Relaxed structures: Ia-3 La2O3(110) on F-43m ZnSe(110)

1 cell of La2O3(110) on 4 of ZnSe(110), with [1-1-1] along [1-1-1]; the film is strained by −0.4% and −0.4% in the plane and +0.5% along its normal. The learned potential PET-MAD placed the film on the substrate, for up to three pairs of terminations. DFT then relaxed up to 6 Å on each side of the interface, with the rest of the substrate held and the rest of the film rigid, and the same atoms of each slab alone.

The interface (40 La, 60 O, 40 Se and 40 Zn atoms), relaxed in r2SCAN+rVV10:
180
Lattice="7.9828 5.6447 0 -7.9828 5.6447 0 0 0 51.84" pbc="T T F"
Se -3.995 4.356 6.809
Se -0.003 4.356 6.809
Se 3.988 4.356 6.809
Se -0.003 10.001 6.809
Zn -2 3.236 7.442
Zn 1.991 3.236 7.442
Zn -2 8.88 7.442
Zn 1.991 8.88 7.442
Zn -3.991 5.633 8.878
Zn 0.001 5.633 8.878
Zn 3.992 5.633 8.878
Zn 0.001 11.277 8.878
Se -5.988 7.052 8.979
Se -1.996 7.052 8.979
Se 1.995 7.052 8.979
Se 5.987 7.052 8.979
Se -3.991 4.252 10.934
Se 0 4.252 10.934
Se 3.992 4.252 10.934
Se 0 9.897 10.934
Zn -1.994 2.833 10.977
Zn 1.997 2.833 10.977
Zn -1.994 8.478 10.977
Zn 1.997 8.478 10.977
Zn 0 0 12.947
Se -1.996 1.411 12.947
Se 1.996 1.411 12.947
Zn -3.991 5.645 12.947
Zn 0 5.645 12.947
Zn 3.991 5.645 12.947
Se -1.996 7.056 12.947
Se 1.996 7.056 12.947
Zn -1.996 2.822 14.943
Zn 1.996 2.822 14.943
Se -3.991 4.234 14.943
Se 0 4.234 14.943
Se 3.991 4.233 14.943
Zn -1.996 8.467 14.943
Zn 1.996 8.467 14.943
Se 0 9.878 14.943
Zn 0 0 16.939
Se -1.996 1.411 16.939
Se 1.996 1.411 16.939
Zn -3.991 5.645 16.939
Zn 0 5.645 16.939
Zn 3.991 5.645 16.939
Se -1.996 7.056 16.939
Se 1.996 7.056 16.939
Zn -1.996 2.822 18.934
Zn 1.996 2.822 18.934
Se -3.991 4.234 18.934
Se 0 4.234 18.934
Se 3.991 4.233 18.934
Zn -1.996 8.467 18.934
Zn 1.996 8.467 18.934
Se 0 9.878 18.934
Zn -7.979 5.642 20.931
Se -5.989 7.049 20.907
Se -1.991 7.018 20.885
Se 1.998 7.039 20.901
Se 5.987 7.045 20.897
Zn -3.997 5.629 20.953
Zn 0.015 5.609 20.984
Zn 3.983 5.627 20.952
Zn -1.959 2.877 22.814
Zn -2.022 8.484 22.802
Zn 2.021 8.489 22.837
Zn 1.972 2.734 22.93
Se -0.009 9.854 22.901
Se 3.947 4.223 22.968
Se -3.964 4.257 22.98
Se 0.04 4.278 23.078
Se -1.96 1.439 24.761
Se -2.024 7.169 24.819
Zn 7.91 5.614 24.915
Zn 4.033 5.786 24.874
Se -6.017 6.941 24.89
Se 2.05 7.17 24.87
Zn -3.936 5.742 25.014
Zn -0.001 5.951 25.011
O -0.16 10.337 26.648
O 4.065 5.133 26.692
La -1.721 3.601 26.798
La 2 3.805 26.84
O -3.851 4.799 26.763
O -0.073 5.245 26.834
La 1.98 9.485 26.912
La -2.28 9.143 27.158
O 0.214 2.526 27.462
O -4.332 8.115 27.566
O 2.021 7.842 28.528
La -0.231 0.703 28.643
O -2.327 2.381 28.646
La 3.946 6.341 28.821
O -1.84 7.452 28.809
O -6.134 5.132 28.897
La -3.987 6.34 28.855
O 2.112 4.828 29.084
O 5.872 4.877 29.146
La 0.214 6.331 29.07
La 2.189 9.137 30.665
O 0.032 1.779 30.755
O -3.737 4.846 30.836
O -4.225 7.865 30.762
La -2.044 3.169 30.909
O -0.34 4.861 30.921
La -2.04 8.816 30.888
O 3.84 7.441 31.016
O 0.18 7.874 31.03
La 1.733 3.482 31.061
O 5.998 4.856 32.592
O -6.192 4.718 32.677
La -4.252 6.295 32.662
O 2.084 5.146 32.812
La -0.049 0.658 32.892
La -0.049 6.305 32.894
O -2.187 7.457 32.978
O -1.887 2.242 33.105
La 4.156 6.306 33.128
O 1.883 2.102 33.192
La -1.831 9.122 34.673
O -0.258 4.735 34.751
O -3.947 5.154 34.766
O 0.249 7.758 34.831
La 1.938 3.789 34.907
La 1.944 9.451 34.906
O 3.641 7.751 34.984
O -0.14 10.805 35.049
La -2.259 3.478 35.141
O 4.148 4.727 35.059
O 2.009 2.102 36.62
La -0.259 6.319 36.689
O -2.2 7.888 36.708
O -1.906 1.808 36.839
La -4.039 6.301 36.92
La 3.944 6.293 36.921
O 1.804 5.146 37.005
O -5.876 4.719 37.133
La 0.165 0.643 37.154
O -2.104 4.857 37.218
La 2.163 3.475 38.701
O 0.043 7.452 38.793
O 3.735 7.868 38.776
La -2.041 3.166 38.932
O 4.242 4.849 38.861
La -2.043 8.799 38.937
O -0.345 10.497 39.012
O 0.16 2.226 39.088
O -4.136 7.442 39.077
La 1.735 9.128 39.166
O -2.002 4.863 40.628
O 1.79 4.718 40.709
La 3.721 6.288 40.71
La -0.056 0.64 40.923
O -5.89 5.149 40.875
La -0.038 6.306 40.923
O -2.189 1.792 40.998
La -3.816 6.301 41.134
O 1.882 7.766 41.225
O -1.888 7.881 41.162
La -1.834 3.433 42.71
O 0.22 2.092 42.83
O 4.044 5.101 42.794
O -0.266 10.394 42.83
La 1.956 3.734 42.929
La 1.923 9.428 43.019
O -3.829 4.757 43.142
O -0.096 5.14 43.065
O -4.304 7.679 43.114
La -2.197 9.035 43.315
O 1.887 7.611 44.489
O -2.28 2.148 44.565
La -0.346 0.635 44.65
La -4.038 6.23 44.838
La 3.967 6.218 44.829
O -1.877 7.155 44.822
O -6.139 5.464 44.902
O 2.05 4.716 45.038
La 0.262 6.194 45.05
O 5.852 4.907 45.098

The strained slab of Ia-3 La2O3(110) alone (40 La and 60 O atoms), relaxed in r2SCAN+rVV10:
100
Lattice="7.9828 5.6447 0 -7.9828 5.6447 0 0 0 32" pbc="T T F"
La -1.745 3.537 6.827
O 3.964 5.199 6.864
O -0.195 10.131 6.923
O 0.2 2.262 6.993
La 1.952 3.876 7.025
O -3.832 4.56 7.135
La 1.953 9.483 7.054
O -0.249 5.104 7.207
La -2.354 9.238 7.23
O -4.4 7.985 7.327
La -0.243 0.68 8.612
O 1.992 7.804 8.577
O -2.177 2.294 8.704
O -6.136 5.135 8.95
La -3.977 6.322 8.859
La 3.934 6.357 8.904
O -1.896 7.526 8.866
O 2.086 4.779 9.174
O 5.822 4.881 9.194
La 0.143 6.352 9.18
La 2.189 9.167 10.746
O 0.057 1.787 10.78
O -4.239 7.887 10.807
O -3.734 4.862 10.892
La -2.03 3.176 10.956
O -0.356 4.879 11.031
La -2.058 8.84 10.955
O 3.837 7.489 11.096
O 0.167 7.922 11.117
La 1.73 3.487 11.175
O -6.186 4.746 12.744
O 6.004 4.884 12.659
La -4.246 6.322 12.728
O 2.09 5.174 12.879
La -0.043 0.686 12.959
La -0.043 6.333 12.961
O -2.181 7.485 13.045
O -1.881 2.269 13.172
La 4.162 6.334 13.194
O 1.889 2.13 13.258
La -1.825 9.15 14.74
O -0.252 4.763 14.818
O -3.941 5.181 14.833
O 0.255 7.785 14.898
La 1.944 3.817 14.973
La 1.95 9.479 14.973
O 4.154 4.755 15.126
O 3.646 7.779 15.051
O -0.134 10.832 15.116
La -2.253 3.506 15.208
O 2.014 2.129 16.687
La -0.253 6.346 16.755
O -2.194 7.916 16.775
O -1.9 1.836 16.906
La -4.033 6.329 16.986
La 3.95 6.321 16.988
O 1.81 5.174 17.072
La 0.171 0.671 17.221
O -5.87 4.747 17.199
O -2.098 4.884 17.284
La 2.169 3.503 18.767
O 3.741 7.895 18.843
O 4.248 4.877 18.928
O 0.049 7.479 18.86
La -2.035 3.194 18.999
La -2.037 8.827 19.004
O -4.13 7.47 19.144
O -0.339 10.525 19.079
O 0.166 2.254 19.154
La 1.741 9.156 19.233
O -1.996 4.891 20.694
O 1.796 4.746 20.776
La 3.727 6.316 20.776
O -5.884 5.176 20.942
La -0.05 0.668 20.99
La -0.032 6.334 20.99
O -2.183 1.82 21.064
La -3.81 6.329 21.201
O -1.882 7.909 21.229
O 1.888 7.794 21.291
La -1.828 3.461 22.777
O 0.226 2.12 22.897
O 4.05 5.129 22.861
O -0.26 10.422 22.897
La 1.962 3.762 22.996
O -0.09 5.168 23.132
La 1.929 9.456 23.086
O -3.823 4.784 23.209
O -4.298 7.707 23.181
La -2.191 9.063 23.382
O -2.274 2.176 24.631
O 1.893 7.639 24.556
La -0.341 0.663 24.717
La 3.973 6.246 24.895
La -4.032 6.258 24.905
O -1.871 7.182 24.889
O -6.133 5.492 24.969
O 2.056 4.744 25.105
La 0.268 6.221 25.117
O 5.858 4.934 25.165

The interface (40 La, 60 O, 40 Se and 40 Zn atoms), relaxed in r2SCAN+rVV10:
180
Lattice="7.9828 5.6447 0 -7.9828 5.6447 0 0 0 51.84" pbc="T T F"
Se -3.995 4.356 6.758
Se -0.003 4.356 6.758
Se 3.988 4.356 6.758
Se -0.003 10.001 6.758
Zn -2 3.236 7.391
Zn 1.991 3.236 7.391
Zn -2 8.88 7.391
Zn 1.991 8.88 7.391
Zn -3.991 5.633 8.827
Zn 0.001 5.633 8.827
Zn 3.992 5.633 8.827
Zn 0.001 11.277 8.827
Se -5.988 7.052 8.928
Se -1.996 7.052 8.928
Se 1.995 7.052 8.928
Se 5.987 7.052 8.928
Zn -1.994 2.833 10.927
Zn 1.997 2.833 10.927
Se -3.991 4.252 10.883
Se 0 4.252 10.883
Se 3.992 4.252 10.883
Zn -1.994 8.478 10.927
Zn 1.997 8.478 10.927
Se 0 9.897 10.883
Zn 0 0 12.896
Se -1.996 1.411 12.896
Se 1.996 1.411 12.896
Zn -3.991 5.645 12.896
Zn 0 5.645 12.896
Zn 3.991 5.645 12.896
Se -1.996 7.056 12.896
Se 1.996 7.056 12.896
Zn -1.996 2.822 14.892
Zn 1.996 2.822 14.892
Se -3.991 4.234 14.892
Se 0 4.234 14.892
Se 3.991 4.233 14.892
Zn -1.996 8.467 14.892
Zn 1.996 8.467 14.892
Se 0 9.878 14.892
Zn 0 0 16.888
Se -1.996 1.411 16.888
Se 1.996 1.411 16.888
Zn -3.991 5.645 16.888
Zn 0 5.645 16.888
Zn 3.991 5.645 16.888
Se -1.996 7.056 16.888
Se 1.996 7.056 16.888
Zn -1.996 2.822 18.883
Zn 1.996 2.822 18.883
Se -3.991 4.234 18.883
Se 0 4.234 18.883
Se 3.991 4.233 18.883
Zn -1.996 8.467 18.883
Zn 1.996 8.467 18.883
Se 0 9.878 18.883
Zn 3.983 5.676 20.828
Se -5.979 7.036 20.838
Se -1.999 7.031 20.838
Se -1.984 1.416 20.879
Zn -7.972 5.636 20.891
Zn -3.985 5.602 20.926
Zn -0.002 5.623 20.911
Se 1.985 7.066 20.883
Zn 1.892 2.773 22.823
Se 3.943 4.18 22.778
Zn -1.945 8.505 22.755
Zn -1.963 2.796 22.897
Zn 2.008 8.498 22.868
Se 0.028 9.904 22.9
Se -3.952 4.241 22.962
Se -0.023 4.29 22.985
Zn 3.986 6.047 24.22
Se 1.957 1.428 24.793
Se -2.035 7.301 24.803
Zn -3.962 5.855 24.889
Zn -0.11 5.927 24.896
Se 6.023 6.977 24.893
Se 2.019 7.122 24.924
Zn -7.9 5.596 25.008
O -3.895 5.111 26.651
O -0.157 5.263 26.699
O 0.094 10.371 26.73
La 1.729 3.786 26.813
La -1.995 3.678 27.069
La -2.098 9.485 27.059
La 2.267 9.354 27.241
O 3.793 2.959 27.408
O 4.188 8.078 27.622
O 0.074 2.554 27.657
La -3.801 6.63 28.639
O 1.991 4.953 28.831
O 5.787 5.351 28.813
O -1.7 8.024 28.791
La 0.008 0.631 28.938
La -0.026 6.27 28.945
O -5.787 5.307 29.04
O -2.097 4.955 29.096
O 1.641 7.971 29.087
La 3.728 6.582 29.255
O 0.035 2.27 30.72
O -4.15 7.77 30.747
La -2.233 9.382 30.762
La 1.962 3.716 30.946
O 4.109 8.249 30.956
La 1.989 9.415 30.996
O -0.155 10.547 31.049
La -1.793 3.763 31.209
O 0.137 5.334 31.18
O 3.92 5.151 31.306
La 0.198 0.933 32.765
O 1.77 7.83 32.841
O -5.706 5.204 32.925
O -1.922 8.246 32.858
La -4.008 6.899 33.001
La 3.977 6.887 32.996
O 1.882 2.611 33.142
O -2.31 5.201 33.076
O -1.805 2.182 33.152
La -0.231 6.57 33.231
O 4.033 5.197 34.711
La 1.766 9.403 34.781
O -0.175 10.98 34.796
O 0.119 4.907 34.931
La -2.014 3.748 35.013
La -2.014 9.395 35.011
O 3.831 8.241 35.097
La 2.191 3.747 35.247
O -3.853 7.811 35.224
O -0.082 7.951 35.311
La 4.187 6.575 36.792
O -5.912 4.899 36.886
O -2.223 5.318 36.87
La -0.021 0.602 37.025
O -1.716 2.295 36.95
La -0.027 6.264 37.026
O 1.675 2.302 37.103
O 5.878 4.893 37.169
O 2.183 5.326 37.178
La -4.224 6.575 37.26
O 0.043 7.952 38.739
La -2.224 3.735 38.808
O 3.818 7.809 38.827
La 1.979 3.76 39.04
O -3.871 8.245 38.958
La 1.979 9.396 39.039
O -0.161 4.907 39.125
O -4.069 5.196 39.337
La -1.8 9.41 39.273
O 0.142 10.979 39.252
La 0.197 6.601 40.815
O 1.769 2.162 40.874
O -1.901 2.581 40.892
O 2.287 5.209 40.953
La -3.989 6.879 41.028
La 3.966 6.895 41.032
O 5.675 5.218 41.093
La -0.242 0.915 41.231
O -1.807 7.844 41.195
O 1.88 8.293 41.206
La 1.802 3.735 42.807
O -3.887 5.204 42.78
O -0.145 5.305 42.795
O 0.083 10.599 43.032
La -2 3.728 43.07
O -4.154 8.188 43.118
La -2.077 9.407 43.124
O 4.111 7.795 43.267
O -0.052 2.274 43.422
La 2.17 9.407 43.355
La -3.692 6.486 44.75
O -1.654 7.777 44.667
O 2.195 4.977 44.755
La -0.012 0.611 44.949
O 5.771 5.541 44.865
La -0.02 6.231 44.921
O 1.74 7.85 44.981
O -2.027 4.874 45.102
O -5.856 5.611 45.067
La 3.686 6.56 45.163

The strained slab of Ia-3 La2O3(110) alone (40 La and 60 O atoms), relaxed in r2SCAN+rVV10:
100
Lattice="7.9828 5.6447 0 -7.9828 5.6447 0 0 0 32" pbc="T T F"
O -3.903 5.134 6.791
O -0.112 5.336 6.846
La 1.674 3.843 6.873
O 0.099 10.224 7.032
O 3.804 2.889 7.139
La -2.022 3.829 7.072
La -2.011 9.449 7.094
La 2.287 9.42 7.252
O 0.053 2.456 7.435
O 4.213 7.926 7.355
La -3.828 6.644 8.601
O 2.035 4.912 8.845
O 5.766 5.297 8.779
O -1.743 8.006 8.82
La 0.005 0.601 8.897
La -0.013 6.301 8.975
O -2.096 4.942 9.114
O -5.78 5.306 9.075
O 1.719 7.96 9.088
La 3.762 6.613 9.208
O 0.049 2.286 10.693
O -4.161 7.803 10.764
La -2.242 9.385 10.779
O 4.129 8.25 10.925
La 1.975 3.735 10.992
La 1.994 9.416 10.998
O -0.158 10.546 11.053
La -1.778 3.765 11.217
O 0.148 5.336 11.206
O 3.937 5.183 11.295
La 0.202 0.932 12.766
O 1.774 7.829 12.842
O -5.702 5.203 12.926
O -1.918 8.245 12.858
La -4.004 6.898 13.002
La 3.981 6.886 12.997
O 1.886 2.61 13.143
O -2.306 5.2 13.077
O -1.801 2.181 13.153
La -0.226 6.569 13.232
O 4.037 5.196 14.712
La 1.77 9.402 14.782
O -0.171 10.979 14.797
O 0.123 4.906 14.932
La -2.01 3.747 15.014
La -2.01 9.394 15.012
O 3.835 8.24 15.098
La 2.195 3.745 15.248
O -3.848 7.81 15.225
O -0.078 7.95 15.312
La 4.191 6.574 16.793
O -5.908 4.898 16.886
O -2.219 5.317 16.871
La -0.017 0.601 17.026
O -1.712 2.294 16.951
La -0.023 6.263 17.026
O 1.68 2.301 17.104
O 5.882 4.892 17.169
O 2.187 5.324 17.179
La -4.22 6.574 17.261
O 0.048 7.95 18.74
La -2.22 3.733 18.809
O 3.822 7.808 18.828
La 1.983 3.759 19.041
O -3.867 8.244 18.959
La 1.983 9.395 19.04
O -0.157 4.906 19.125
O -4.065 5.195 19.337
La -1.796 9.409 19.274
O 0.146 10.978 19.253
La 0.201 6.6 20.816
O 1.773 2.161 20.875
O -1.897 2.58 20.893
O 2.292 5.208 20.954
La -3.985 6.878 21.029
La 3.97 6.894 21.033
O 5.679 5.217 21.094
La -0.237 0.914 21.232
O -1.802 7.843 21.196
O 1.884 8.292 21.207
La 1.806 3.734 22.808
O -3.883 5.203 22.781
O -0.141 5.304 22.796
O 0.088 10.598 23.032
La -1.996 3.726 23.07
O -4.15 8.187 23.119
La -2.073 9.406 23.125
O 4.115 7.794 23.268
O -0.048 2.273 23.422
La 2.174 9.406 23.356
O -1.649 7.776 24.668
O 2.199 4.976 24.756
La -3.688 6.485 24.751
O 5.776 5.54 24.866
La -0.015 6.23 24.922
La -0.007 0.61 24.95
O 1.744 7.849 24.982
O -2.023 4.873 25.103
O -5.852 5.61 25.068
La 3.69 6.559 25.164
